Relaxed structures from a DFT study of these cases:
- a 2-atom Ir cluster on bare β-Si3N4(0001)
- a single Ir adatom on bare β-Si3N4(0001)
- a 3-atom Ir cluster on bare β-Si3N4(0001)
- a 4-atom Ir cluster on bare β-Si3N4(0001)
- a 5-atom Ir cluster on bare β-Si3N4(0001)
- a 6-atom Ir cluster on bare β-Si3N4(0001)

They can include metastable forms and reference structures, such as a clean host or a free molecule. Learned potentials proposed many of the starting structures, and made any amorphous part.

A slab (H18Ir2N60Si45), relaxed in PBEsol with the first 60 atoms held:
125
Lattice="13.1581 0 0 -6.5791 11.3953 0 0 0 25.8" pbc="T T F"
H 10.907 0.976 2
H 6.859 1.36 2
H 1.971 1.461 2
H 4.328 4.775 2
H 0.28 5.159 2
H 8.55 5.26 2
H -2.251 8.573 2
H 6.859 8.957 2
H 1.971 9.058 2
H 4.547 1.866 2.36
H -0.658 2.726 2.36
H 9.269 3.005 2.36
H -2.032 5.664 2.36
H 5.922 6.525 2.36
H 2.69 6.803 2.36
H 4.547 9.463 2.36
H -0.657 10.323 2.36
H -3.889 10.601 2.36
N 8.772 0 3.197
Si 10.487 0.212 3.197
Si 7.731 1.379 3.197
Si 1.52 2.207 3.197
N -0.204 2.392 3.197
N 4.609 2.426 3.197
N 8.752 2.779 3.197
N 2.193 3.798 3.197
Si 3.908 4.011 3.197
Si 1.152 5.177 3.197
Si 8.099 6.006 3.197
N -1.97 6.225 3.197
N 6.376 6.19 3.197
N 2.173 6.577 3.197
N -4.386 7.597 3.197
Si -2.672 7.809 3.197
Si 7.731 8.975 3.197
Si 1.52 9.804 3.197
N -0.204 9.989 3.197
N 4.609 10.023 3.197
N -4.406 10.375 3.197
N 4.386 0 4.649
N 10.985 1.02 4.649
N 1.97 1.372 4.649
N 6.782 1.406 4.649
Si 5.059 1.591 4.649
Si -1.152 2.42 4.649
Si 9.251 3.586 4.649
N -2.193 3.798 4.649
N 4.406 4.818 4.649
N 0.203 5.205 4.649
N 8.549 5.171 4.649
Si -1.52 5.39 4.649
Si 5.427 6.218 4.649
Si 2.672 7.384 4.649
N 4.386 7.597 4.649
N -2.173 8.617 4.649
N 1.97 8.969 4.649
N 6.782 9.003 4.649
Si 5.059 9.188 4.649
Si -1.152 10.017 4.649
Si -3.908 11.183 4.649
Si 10.499 0.198 6.101
Si 7.742 1.395 6.082
Si 1.503 2.217 6.098
N -0.22 2.409 6.1
N 4.668 2.412 6.132
N 8.711 2.828 6.115
N 2.211 3.802 6.137
Si 3.942 3.99 6.096
Si 1.164 5.193 6.081
Si 8.05 5.999 6.084
N 6.321 6.144 6.138
N -1.901 6.246 6.111
N 2.158 6.617 6.122
N -4.37 7.573 6.115
Si -2.653 7.798 6.082
Si 7.76 8.965 6.077
Si 1.505 9.79 6.091
N -0.225 9.936 6.121
N 4.65 10.016 6.13
N -4.402 10.385 6.105
N 2.19 11.387 6.133
N 10.916 1.086 7.508
N 1.96 1.392 7.546
Si -1.252 2.505 7.515
N 10.893 3.868 7.529
N 0.2 5.055 7.535
N 6.824 8.818 7.5
N 6.842 1.314 7.577
Si 9.2 3.619 7.637
N 4.309 4.81 7.597
N 8.554 5.242 7.573
Si -1.514 5.414 7.629
N -2.28 8.662 7.572
N 2.075 9.02 7.572
Si 5.134 9.183 7.609
Si -3.883 11.21 7.571
N -2.177 11.39 7.612
Si 5.105 1.585 7.668
Si 5.394 6.199 7.691
Si 2.656 7.355 7.671
N 4.375 7.623 7.693
Si -1.136 10.006 7.654
Si 8.033 1.417 8.803
Si 3.776 3.695 8.81
Si 1.354 5.089 8.793
Si 7.897 6.172 8.832
Si -2.752 7.569 8.789
Si 1.41 10.013 8.782
Si 1.258 1.961 9.033
N -0.357 2.589 9.001
N 2.172 6.466 9.026
Si 7.722 8.996 8.97
N -0.181 10.022 9.046
N 5.086 10.277 9.004
N -4.527 10.441 8.973
Si 10.696 0.333 9.075
N 4.649 2.369 9.08
N 8.794 2.816 9.069
N -1.946 6.202 9.055
N 6.314 6.213 9.112
N 2.108 3.608 9.305
N 8.758 7.604 9.319
N 2.334 11.385 9.28
Ir -6.306 11.018 9.725
Ir 11.999 1.545 10.42

A slab (H18Ir2N60Si45), relaxed in rev-vdW-DF2 with the first 60 atoms held:
125
Lattice="13.1581 0 0 -6.5791 11.3953 0 0 0 25.8" pbc="T T F"
H 10.907 0.976 2
H 6.859 1.36 2
H 1.971 1.461 2
H 4.328 4.775 2
H 0.28 5.159 2
H 8.55 5.26 2
H -2.251 8.573 2
H 6.859 8.957 2
H 1.971 9.058 2
H 4.547 1.866 2.36
H -0.658 2.726 2.36
H 9.269 3.005 2.36
H -2.032 5.664 2.36
H 5.922 6.525 2.36
H 2.69 6.803 2.36
H 4.547 9.463 2.36
H -0.657 10.323 2.36
H -3.889 10.601 2.36
N 8.772 0 3.197
Si 10.487 0.212 3.197
Si 7.731 1.379 3.197
Si 1.52 2.207 3.197
N -0.204 2.392 3.197
N 4.609 2.426 3.197
N 8.752 2.779 3.197
N 2.193 3.798 3.197
Si 3.908 4.011 3.197
Si 1.152 5.177 3.197
Si 8.099 6.006 3.197
N -1.97 6.225 3.197
N 6.376 6.19 3.197
N 2.173 6.577 3.197
N -4.386 7.597 3.197
Si -2.672 7.809 3.197
Si 7.731 8.975 3.197
Si 1.52 9.804 3.197
N -0.204 9.989 3.197
N 4.609 10.023 3.197
N -4.406 10.375 3.197
N 4.386 0 4.649
N 10.985 1.02 4.649
N 1.97 1.372 4.649
N 6.782 1.406 4.649
Si 5.059 1.591 4.649
Si -1.152 2.42 4.649
Si 9.251 3.586 4.649
N -2.193 3.798 4.649
N 4.406 4.818 4.649
N 0.203 5.205 4.649
N 8.549 5.171 4.649
Si -1.52 5.39 4.649
Si 5.427 6.218 4.649
Si 2.672 7.384 4.649
N 4.386 7.597 4.649
N -2.173 8.617 4.649
N 1.97 8.969 4.649
N 6.782 9.003 4.649
Si 5.059 9.188 4.649
Si -1.152 10.017 4.649
Si -3.908 11.183 4.649
Si 10.502 0.198 6.108
Si 7.742 1.396 6.087
Si 1.501 2.214 6.105
N -0.223 2.406 6.107
N 4.668 2.41 6.137
N 8.713 2.829 6.12
N 2.21 3.8 6.136
Si 3.941 3.989 6.101
Si 1.165 5.194 6.087
Si 8.05 6 6.09
N 6.32 6.145 6.143
N -1.9 6.243 6.117
N 2.16 6.619 6.129
N -4.372 7.575 6.114
Si -2.653 7.796 6.087
Si 7.757 8.969 6.084
Si 1.504 9.791 6.096
N -0.227 9.935 6.128
N 4.654 10.015 6.136
N -4.403 10.389 6.111
N 2.192 11.388 6.132
N 10.916 1.079 7.524
Si -1.25 2.498 7.529
N 10.897 3.865 7.54
N 0.209 5.062 7.548
N 6.83 8.827 7.518
N 6.844 1.317 7.587
N 1.954 1.393 7.562
Si 9.2 3.623 7.646
N 4.309 4.806 7.608
N 8.552 5.243 7.582
Si -1.507 5.411 7.64
N -2.279 8.652 7.584
N 2.068 9.027 7.585
Si 5.137 9.186 7.623
Si -3.886 11.212 7.583
N -2.178 11.39 7.618
Si 5.108 1.584 7.676
Si 5.393 6.195 7.701
Si 2.654 7.365 7.682
N 4.376 7.623 7.7
Si -1.142 9.999 7.664
Si 8.011 1.427 8.838
Si 3.792 3.707 8.845
Si 1.343 5.107 8.829
Si -2.736 7.574 8.826
Si 1.404 9.998 8.818
Si 7.902 6.151 8.865
N -0.354 2.585 9.016
N 2.17 6.483 9.046
Si 7.73 8.996 8.993
N 5.071 10.268 9.03
N -4.509 10.433 8.993
Si 10.686 0.328 9.097
Si 1.266 1.969 9.058
N 4.649 2.364 9.095
N 8.79 2.822 9.083
N -1.938 6.196 9.073
N 6.313 6.208 9.125
N -0.191 10.015 9.064
N 2.115 3.623 9.323
N 8.762 7.595 9.332
N 2.319 11.387 9.296
Ir -6.302 11.017 9.773
Ir 11.97 1.561 10.457

A slab (H18Ir2N60Si45, net moment 4 μB), relaxed in PBEsol with the first 60 atoms held:
125
Lattice="13.1581 0 0 -6.5791 11.3953 0 0 0 25.8" pbc="T T F"
H 10.907 0.976 2
H 6.859 1.36 2
H 1.971 1.461 2
H 4.328 4.775 2
H 0.28 5.159 2
H 8.55 5.26 2
H -2.251 8.573 2
H 6.859 8.957 2
H 1.971 9.058 2
H 4.547 1.866 2.36
H -0.658 2.726 2.36
H 9.269 3.005 2.36
H -2.032 5.664 2.36
H 5.922 6.525 2.36
H 2.69 6.803 2.36
H 4.547 9.463 2.36
H -0.657 10.323 2.36
H -3.889 10.601 2.36
N 8.772 0 3.197
Si 10.487 0.212 3.197
Si 7.731 1.379 3.197
Si 1.52 2.207 3.197
N -0.204 2.392 3.197
N 4.609 2.426 3.197
N 8.752 2.779 3.197
N 2.193 3.798 3.197
Si 3.908 4.011 3.197
Si 1.152 5.177 3.197
Si 8.099 6.006 3.197
N -1.97 6.225 3.197
N 6.376 6.19 3.197
N 2.173 6.577 3.197
N -4.386 7.597 3.197
Si -2.672 7.809 3.197
Si 7.731 8.975 3.197
Si 1.52 9.804 3.197
N -0.204 9.989 3.197
N 4.609 10.023 3.197
N -4.406 10.375 3.197
N 4.386 0 4.649
N 10.985 1.02 4.649
N 1.97 1.372 4.649
N 6.782 1.406 4.649
Si 5.059 1.591 4.649
Si -1.152 2.42 4.649
Si 9.251 3.586 4.649
N -2.193 3.798 4.649
N 4.406 4.818 4.649
N 0.203 5.205 4.649
N 8.549 5.171 4.649
Si -1.52 5.39 4.649
Si 5.427 6.218 4.649
Si 2.672 7.384 4.649
N 4.386 7.597 4.649
N -2.173 8.617 4.649
N 1.97 8.969 4.649
N 6.782 9.003 4.649
Si 5.059 9.188 4.649
Si -1.152 10.017 4.649
Si -3.908 11.183 4.649
N 8.779 0.003 6.138
Si 10.512 0.19 6.083
Si 7.746 1.406 6.079
Si 1.493 2.208 6.08
N -0.232 2.35 6.12
N 4.661 2.426 6.12
N 8.733 2.822 6.122
N 2.195 3.801 6.13
Si 3.923 3.996 6.084
Si 1.158 5.202 6.084
Si 8.075 6.011 6.079
N -1.933 6.21 6.111
N 6.346 6.158 6.116
N 2.156 6.623 6.121
N 8.764 7.605 6.125
Si -2.657 7.779 6.106
Si 7.742 9.006 6.087
Si 1.502 9.811 6.072
N -0.218 9.981 6.116
N 4.654 10.012 6.126
N -4.422 10.429 6.124
N 0.22 5.112 7.547
N 8.619 5.241 7.543
N -2.23 8.617 7.545
N 4.392 0.013 7.61
N 10.9 1.041 7.558
N 6.81 1.308 7.562
N 2.035 1.449 7.559
Si 5.074 1.602 7.646
Si -1.165 2.421 7.647
Si 9.256 3.621 7.641
N -2.191 3.8 7.596
N 4.318 4.848 7.56
Si 2.672 7.39 7.648
N 4.387 7.6 7.607
N 1.991 9.027 7.557
N 6.822 8.956 7.578
Si -1.212 9.994 7.573
Si -3.912 11.208 7.649
Si -1.529 5.406 7.657
Si 5.433 6.214 7.652
Si 5.085 9.181 7.656
Si 7.954 1.495 8.801
Si 1.328 2.371 8.805
Si 3.855 3.785 8.804
Si 1.34 5.277 8.813
Si 7.968 6.207 8.787
Si -5.149 9.042 8.814
Si 1.377 9.954 8.822
Si 3.862 11.387 8.808
N 6.374 6.191 9.045
N -0.258 2.37 9.072
N 4.644 2.405 9.067
N 8.784 2.84 9.071
N -1.902 6.221 9.055
N 2.168 6.636 9.07
Si -2.522 7.746 9.081
N -0.257 9.955 9.071
N 4.578 9.971 9.069
N -4.374 10.439 9.078
N 8.751 0.018 9.303
N 2.18 3.813 9.296
N -4.335 7.61 9.288
Ir -1.566 9.307 10.483
Ir -2.463 8.14 12.207

A slab (H18Ir2N60Si45, net moment 4 μB), relaxed in rev-vdW-DF2 with the first 60 atoms held:
125
Lattice="13.1581 0 0 -6.5791 11.3953 0 0 0 25.8" pbc="T T F"
H 10.907 0.976 2
H 6.859 1.36 2
H 1.971 1.461 2
H 4.328 4.775 2
H 0.28 5.159 2
H 8.55 5.26 2
H -2.251 8.573 2
H 6.859 8.957 2
H 1.971 9.058 2
H 4.547 1.866 2.36
H -0.658 2.726 2.36
H 9.269 3.005 2.36
H -2.032 5.664 2.36
H 5.922 6.525 2.36
H 2.69 6.803 2.36
H 4.547 9.463 2.36
H -0.657 10.323 2.36
H -3.889 10.601 2.36
N 8.772 0 3.197
Si 10.487 0.212 3.197
Si 7.731 1.379 3.197
Si 1.52 2.207 3.197
N -0.204 2.392 3.197
N 4.609 2.426 3.197
N 8.752 2.779 3.197
N 2.193 3.798 3.197
Si 3.908 4.011 3.197
Si 1.152 5.177 3.197
Si 8.099 6.006 3.197
N -1.97 6.225 3.197
N 6.376 6.19 3.197
N 2.173 6.577 3.197
N -4.386 7.597 3.197
Si -2.672 7.809 3.197
Si 7.731 8.975 3.197
Si 1.52 9.804 3.197
N -0.204 9.989 3.197
N 4.609 10.023 3.197
N -4.406 10.375 3.197
N 4.386 0 4.649
N 10.985 1.02 4.649
N 1.97 1.372 4.649
N 6.782 1.406 4.649
Si 5.059 1.591 4.649
Si -1.152 2.42 4.649
Si 9.251 3.586 4.649
N -2.193 3.798 4.649
N 4.406 4.818 4.649
N 0.203 5.205 4.649
N 8.549 5.171 4.649
Si -1.52 5.39 4.649
Si 5.427 6.218 4.649
Si 2.672 7.384 4.649
N 4.386 7.597 4.649
N -2.173 8.617 4.649
N 1.97 8.969 4.649
N 6.782 9.003 4.649
Si 5.059 9.188 4.649
Si -1.152 10.017 4.649
Si -3.908 11.183 4.649
N 8.779 0.003 6.138
Si 10.513 0.188 6.088
Si 7.746 1.407 6.085
Si 1.491 2.207 6.086
N -0.234 2.35 6.126
N 4.661 2.423 6.127
N 8.734 2.823 6.128
N 2.195 3.8 6.13
Si 3.924 3.995 6.09
Si 1.157 5.203 6.09
Si 8.075 6.01 6.086
N -1.932 6.208 6.117
N 6.344 6.158 6.123
N 2.157 6.624 6.127
N 8.765 7.605 6.126
Si -2.654 7.779 6.113
Si 7.742 9.007 6.093
Si 1.501 9.81 6.078
N -0.22 9.981 6.12
N 4.655 10.01 6.131
N -4.42 10.43 6.13
N 4.391 0.011 7.616
N 10.901 1.032 7.571
N 6.814 1.312 7.574
N 2.028 1.451 7.572
N -2.192 3.798 7.604
N 4.319 4.839 7.573
N 0.225 5.117 7.56
N 8.613 5.242 7.557
N 4.387 7.599 7.615
N -2.225 8.61 7.559
N 1.988 9.031 7.57
N 6.826 8.956 7.589
Si -1.211 9.991 7.582
Si 5.079 1.6 7.656
Si -1.168 2.415 7.657
Si 9.253 3.623 7.652
Si -1.524 5.403 7.667
Si 5.429 6.207 7.663
Si 2.669 7.394 7.659
Si 5.09 9.179 7.667
Si -3.915 11.212 7.659
Si 7.94 1.497 8.837
Si 1.329 2.356 8.84
Si 3.865 3.792 8.839
Si 1.327 5.281 8.847
Si 7.967 6.193 8.822
Si -5.164 9.045 8.847
Si 3.874 11.393 8.842
Si 1.379 9.937 8.857
N -0.261 2.373 9.087
N 4.642 2.399 9.083
N 8.787 2.837 9.086
N -1.9 6.215 9.07
N 6.368 6.189 9.063
N 2.17 6.637 9.086
Si -2.517 7.743 9.102
N -0.26 9.957 9.084
N 4.581 9.967 9.085
N -4.375 10.44 9.092
N 8.751 0.013 9.316
N 2.18 3.813 9.31
N -4.337 7.608 9.301
Ir -1.558 9.29 10.537
Ir -2.468 8.149 12.297

A slab (H18Ir3N60Si45, net moment 1 μB), relaxed in r2SCAN+rVV10 with the first 60 atoms held:
126
Lattice="13.1581 0 0 -6.5791 11.3953 0 0 0 25.8" pbc="T T F"
H 10.907 0.976 2
H 6.859 1.36 2
H 1.971 1.461 2
H 4.328 4.775 2
H 0.28 5.159 2
H 8.55 5.26 2
H -2.251 8.573 2
H 6.859 8.957 2
H 1.971 9.058 2
H 4.547 1.866 2.36
H -0.658 2.726 2.36
H 9.269 3.005 2.36
H -2.032 5.664 2.36
H 5.922 6.525 2.36
H 2.69 6.803 2.36
H 4.547 9.463 2.36
H -0.657 10.323 2.36
H -3.889 10.601 2.36
N 8.772 0 3.197
Si 10.487 0.212 3.197
Si 7.731 1.379 3.197
Si 1.52 2.207 3.197
N -0.204 2.392 3.197
N 4.609 2.426 3.197
N 8.752 2.779 3.197
N 2.193 3.798 3.197
Si 3.908 4.011 3.197
Si 1.152 5.177 3.197
Si 8.099 6.006 3.197
N -1.97 6.225 3.197
N 6.376 6.19 3.197
N 2.173 6.577 3.197
N -4.386 7.597 3.197
Si -2.672 7.809 3.197
Si 7.731 8.975 3.197
Si 1.52 9.804 3.197
N -0.204 9.989 3.197
N 4.609 10.023 3.197
N -4.406 10.375 3.197
N 4.386 0 4.649
N 10.985 1.02 4.649
N 1.97 1.372 4.649
N 6.782 1.406 4.649
Si 5.059 1.591 4.649
Si -1.152 2.42 4.649
Si 9.251 3.586 4.649
N -2.193 3.798 4.649
N 4.406 4.818 4.649
N 0.203 5.205 4.649
N 8.549 5.171 4.649
Si -1.52 5.39 4.649
Si 5.427 6.218 4.649
Si 2.672 7.384 4.649
N 4.386 7.597 4.649
N -2.173 8.617 4.649
N 1.97 8.969 4.649
N 6.782 9.003 4.649
Si 5.059 9.188 4.649
Si -1.152 10.017 4.649
Si -3.908 11.183 4.649
Si 10.496 0.199 6.075
Si 7.748 1.396 6.086
Si 1.502 2.207 6.077
N -0.226 2.35 6.114
N 4.618 2.407 6.106
N 8.759 2.801 6.112
N 2.192 3.804 6.125
Si 3.921 3.991 6.097
Si 1.166 5.205 6.077
Si 8.082 6.011 6.098
N -1.914 6.206 6.125
N 6.36 6.197 6.095
N 2.151 6.624 6.114
N -4.374 7.599 6.116
Si -2.648 7.774 6.078
Si 7.744 8.99 6.072
Si 1.48 9.804 6.073
N -0.242 9.946 6.12
N 4.663 10.035 6.108
N -4.434 10.416 6.108
N 2.193 11.387 6.118
N 6.793 1.344 7.507
N 2.073 1.441 7.545
Si 5.07 1.521 7.547
N 4.4 4.812 7.535
N 8.56 5.216 7.545
Si 5.368 6.262 7.533
N 4.351 7.634 7.543
N 6.8 8.888 7.537
N 10.874 1.064 7.559
Si -1.144 2.405 7.645
Si 9.267 3.636 7.576
N -2.181 3.793 7.621
N 0.266 5.133 7.569
Si 2.649 7.426 7.631
N -2.255 8.594 7.564
N 1.985 9.041 7.558
Si 5.076 9.199 7.625
Si -1.184 9.97 7.645
Si -3.932 11.176 7.637
N -2.211 11.358 7.596
Si -1.471 5.378 7.66
Si 1.415 2.407 8.775
Si 1.446 5.233 8.796
Si -2.746 7.528 8.803
Si 7.962 8.969 8.777
Si 1.322 9.985 8.8
Si 3.809 11.377 8.772
Si 7.622 1.43 9.035
N -0.172 2.406 9.016
N 4.677 2.383 9.015
N 8.61 2.866 9.005
N 6.308 6.351 8.982
N 2.236 6.61 9.045
N 4.607 10.01 9.02
N -4.419 10.355 9.017
Si 4.11 4.03 9.075
Si 7.992 5.872 9.077
N -1.92 6.18 9.06
N -0.262 9.993 9.056
N 8.736 0.035 9.255
N 2.305 3.804 9.262
N 8.754 7.521 9.268
Ir 7.509 3.869 10.281
Ir 5.911 1.914 10.424
Ir 5.532 5.247 10.393

A slab (H18Ir3N60Si45, net moment 3 μB), relaxed in r2SCAN+rVV10 with the first 60 atoms held:
126
Lattice="13.1581 0 0 -6.5791 11.3953 0 0 0 25.8" pbc="T T F"
H 10.907 0.976 2
H 6.859 1.36 2
H 1.971 1.461 2
H 4.328 4.775 2
H 0.28 5.159 2
H 8.55 5.26 2
H -2.251 8.573 2
H 6.859 8.957 2
H 1.971 9.058 2
H 4.547 1.866 2.36
H -0.658 2.726 2.36
H 9.269 3.005 2.36
H -2.032 5.664 2.36
H 5.922 6.525 2.36
H 2.69 6.803 2.36
H 4.547 9.463 2.36
H -0.657 10.323 2.36
H -3.889 10.601 2.36
N 8.772 0 3.197
Si 10.487 0.212 3.197
Si 7.731 1.379 3.197
Si 1.52 2.207 3.197
N -0.204 2.392 3.197
N 4.609 2.426 3.197
N 8.752 2.779 3.197
N 2.193 3.798 3.197
Si 3.908 4.011 3.197
Si 1.152 5.177 3.197
Si 8.099 6.006 3.197
N -1.97 6.225 3.197
N 6.376 6.19 3.197
N 2.173 6.577 3.197
N -4.386 7.597 3.197
Si -2.672 7.809 3.197
Si 7.731 8.975 3.197
Si 1.52 9.804 3.197
N -0.204 9.989 3.197
N 4.609 10.023 3.197
N -4.406 10.375 3.197
N 4.386 0 4.649
N 10.985 1.02 4.649
N 1.97 1.372 4.649
N 6.782 1.406 4.649
Si 5.059 1.591 4.649
Si -1.152 2.42 4.649
Si 9.251 3.586 4.649
N -2.193 3.798 4.649
N 4.406 4.818 4.649
N 0.203 5.205 4.649
N 8.549 5.171 4.649
Si -1.52 5.39 4.649
Si 5.427 6.218 4.649
Si 2.672 7.384 4.649
N 4.386 7.597 4.649
N -2.173 8.617 4.649
N 1.97 8.969 4.649
N 6.782 9.003 4.649
Si 5.059 9.188 4.649
Si -1.152 10.017 4.649
Si -3.908 11.183 4.649
Si 10.501 0.192 6.095
Si 7.747 1.399 6.074
Si 1.498 2.221 6.09
N -0.221 2.406 6.092
N 4.666 2.41 6.125
N 8.719 2.827 6.11
N 2.208 3.802 6.122
Si 3.937 3.983 6.085
Si 1.168 5.198 6.072
Si 8.05 6.002 6.075
N 6.325 6.145 6.129
N -1.907 6.241 6.106
N 2.159 6.617 6.114
N -4.374 7.577 6.106
Si -2.656 7.792 6.073
Si 7.759 8.972 6.07
Si 1.503 9.797 6.081
N -0.226 9.94 6.115
N 4.646 10.012 6.121
N -4.402 10.391 6.104
N 2.192 11.391 6.119
N 10.927 1.068 7.507
N 1.953 1.4 7.54
Si -1.246 2.487 7.508
N 10.91 3.858 7.525
N 0.215 5.084 7.528
N 6.82 8.841 7.493
N 6.848 1.326 7.569
Si 9.214 3.626 7.625
N 4.311 4.802 7.582
N 8.557 5.24 7.559
Si -1.501 5.406 7.618
N -2.28 8.651 7.561
N 2.065 9.028 7.559
Si 5.122 9.174 7.605
Si -1.147 10 7.643
Si -3.881 11.227 7.562
N -2.177 11.392 7.601
Si 5.113 1.581 7.656
Si 5.385 6.194 7.671
Si 2.659 7.373 7.654
N 4.375 7.611 7.655
Si 8.033 1.426 8.793
Si 3.795 3.706 8.802
Si 1.363 5.128 8.781
Si 7.896 6.159 8.815
Si -2.745 7.568 8.781
Si 1.4 10 8.777
Si 7.739 8.994 8.936
N -4.527 10.427 8.938
Si 10.682 0.261 9.048
Si 1.284 2.014 9.019
N -0.335 2.573 8.967
N 8.8 2.816 9.043
N -1.949 6.202 9.029
N 2.172 6.498 9.008
N -0.186 10.005 9.021
N 5.008 10.204 8.996
N 4.645 2.372 9.053
N 6.319 6.204 9.074
N 2.313 11.382 9.241
N 2.124 3.648 9.275
N 8.756 7.596 9.282
Ir -6.279 11.002 9.784
Ir 11.911 1.583 10.436
Ir 5.827 11.236 11.951

A slab (H18Ir3N60Si45, net moment 1 μB), relaxed in PBEsol with the first 60 atoms held:
126
Lattice="13.1581 0 0 -6.5791 11.3953 0 0 0 25.8" pbc="T T F"
H 10.907 0.976 2
H 6.859 1.36 2
H 1.971 1.461 2
H 4.328 4.775 2
H 0.28 5.159 2
H 8.55 5.26 2
H -2.251 8.573 2
H 6.859 8.957 2
H 1.971 9.058 2
H 4.547 1.866 2.36
H -0.658 2.726 2.36
H 9.269 3.005 2.36
H -2.032 5.664 2.36
H 5.922 6.525 2.36
H 2.69 6.803 2.36
H 4.547 9.463 2.36
H -0.657 10.323 2.36
H -3.889 10.601 2.36
N 8.772 0 3.197
Si 10.487 0.212 3.197
Si 7.731 1.379 3.197
Si 1.52 2.207 3.197
N -0.204 2.392 3.197
N 4.609 2.426 3.197
N 8.752 2.779 3.197
N 2.193 3.798 3.197
Si 3.908 4.011 3.197
Si 1.152 5.177 3.197
Si 8.099 6.006 3.197
N -1.97 6.225 3.197
N 6.376 6.19 3.197
N 2.173 6.577 3.197
N -4.386 7.597 3.197
Si -2.672 7.809 3.197
Si 7.731 8.975 3.197
Si 1.52 9.804 3.197
N -0.204 9.989 3.197
N 4.609 10.023 3.197
N -4.406 10.375 3.197
N 4.386 0 4.649
N 10.985 1.02 4.649
N 1.97 1.372 4.649
N 6.782 1.406 4.649
Si 5.059 1.591 4.649
Si -1.152 2.42 4.649
Si 9.251 3.586 4.649
N -2.193 3.798 4.649
N 4.406 4.818 4.649
N 0.203 5.205 4.649
N 8.549 5.171 4.649
Si -1.52 5.39 4.649
Si 5.427 6.218 4.649
Si 2.672 7.384 4.649
N 4.386 7.597 4.649
N -2.173 8.617 4.649
N 1.97 8.969 4.649
N 6.782 9.003 4.649
Si 5.059 9.188 4.649
Si -1.152 10.017 4.649
Si -3.908 11.183 4.649
Si 10.496 0.204 6.084
Si 7.743 1.395 6.094
Si 1.507 2.204 6.085
N -0.224 2.348 6.12
N 4.616 2.409 6.111
N 8.759 2.8 6.117
N 2.192 3.804 6.14
Si 3.922 3.998 6.107
Si 1.161 5.202 6.084
Si 8.086 6.008 6.107
N -1.911 6.206 6.132
N 6.362 6.195 6.102
N 2.148 6.624 6.12
N -4.372 7.599 6.13
Si -2.645 7.779 6.087
Si 7.74 8.987 6.079
Si 1.483 9.801 6.082
N -0.242 9.945 6.126
N 4.663 10.037 6.114
N -4.438 10.415 6.112
N 2.192 11.387 6.133
N 6.784 1.343 7.517
N 4.348 7.632 7.549
N 6.791 8.878 7.544
N 10.871 1.076 7.568
N 2.085 1.436 7.554
Si 5.057 1.522 7.558
Si 9.271 3.631 7.584
N -2.178 3.792 7.635
N 4.403 4.814 7.551
N 0.26 5.127 7.579
N 8.569 5.216 7.558
Si 5.38 6.266 7.553
Si 2.647 7.415 7.642
N -2.25 8.598 7.577
N 1.987 9.036 7.57
Si 5.067 9.201 7.634
Si -3.938 11.161 7.648
N -2.215 11.354 7.606
Si -1.132 2.409 7.655
Si -1.476 5.385 7.672
Si -1.175 9.975 7.657
Si 1.421 2.409 8.784
Si 1.449 5.225 8.807
Si -2.75 7.524 8.815
Si 7.958 8.954 8.789
Si 1.329 9.994 8.813
Si 3.807 11.379 8.779
N -0.172 2.408 9.042
N 4.667 2.377 9.046
N 8.59 2.875 9.024
N 6.313 6.378 9.013
N 4.602 10.004 9.044
N -4.421 10.348 9.04
Si 7.6 1.421 9.056
Si 4.113 4.046 9.104
Si 7.996 5.86 9.103
N -1.917 6.174 9.09
N 2.243 6.607 9.072
N -0.262 10.018 9.083
N 8.737 0.045 9.287
N 2.311 3.801 9.295
N 8.755 7.513 9.303
Ir 7.463 3.844 10.268
Ir 5.888 1.9 10.44
Ir 5.546 5.245 10.412
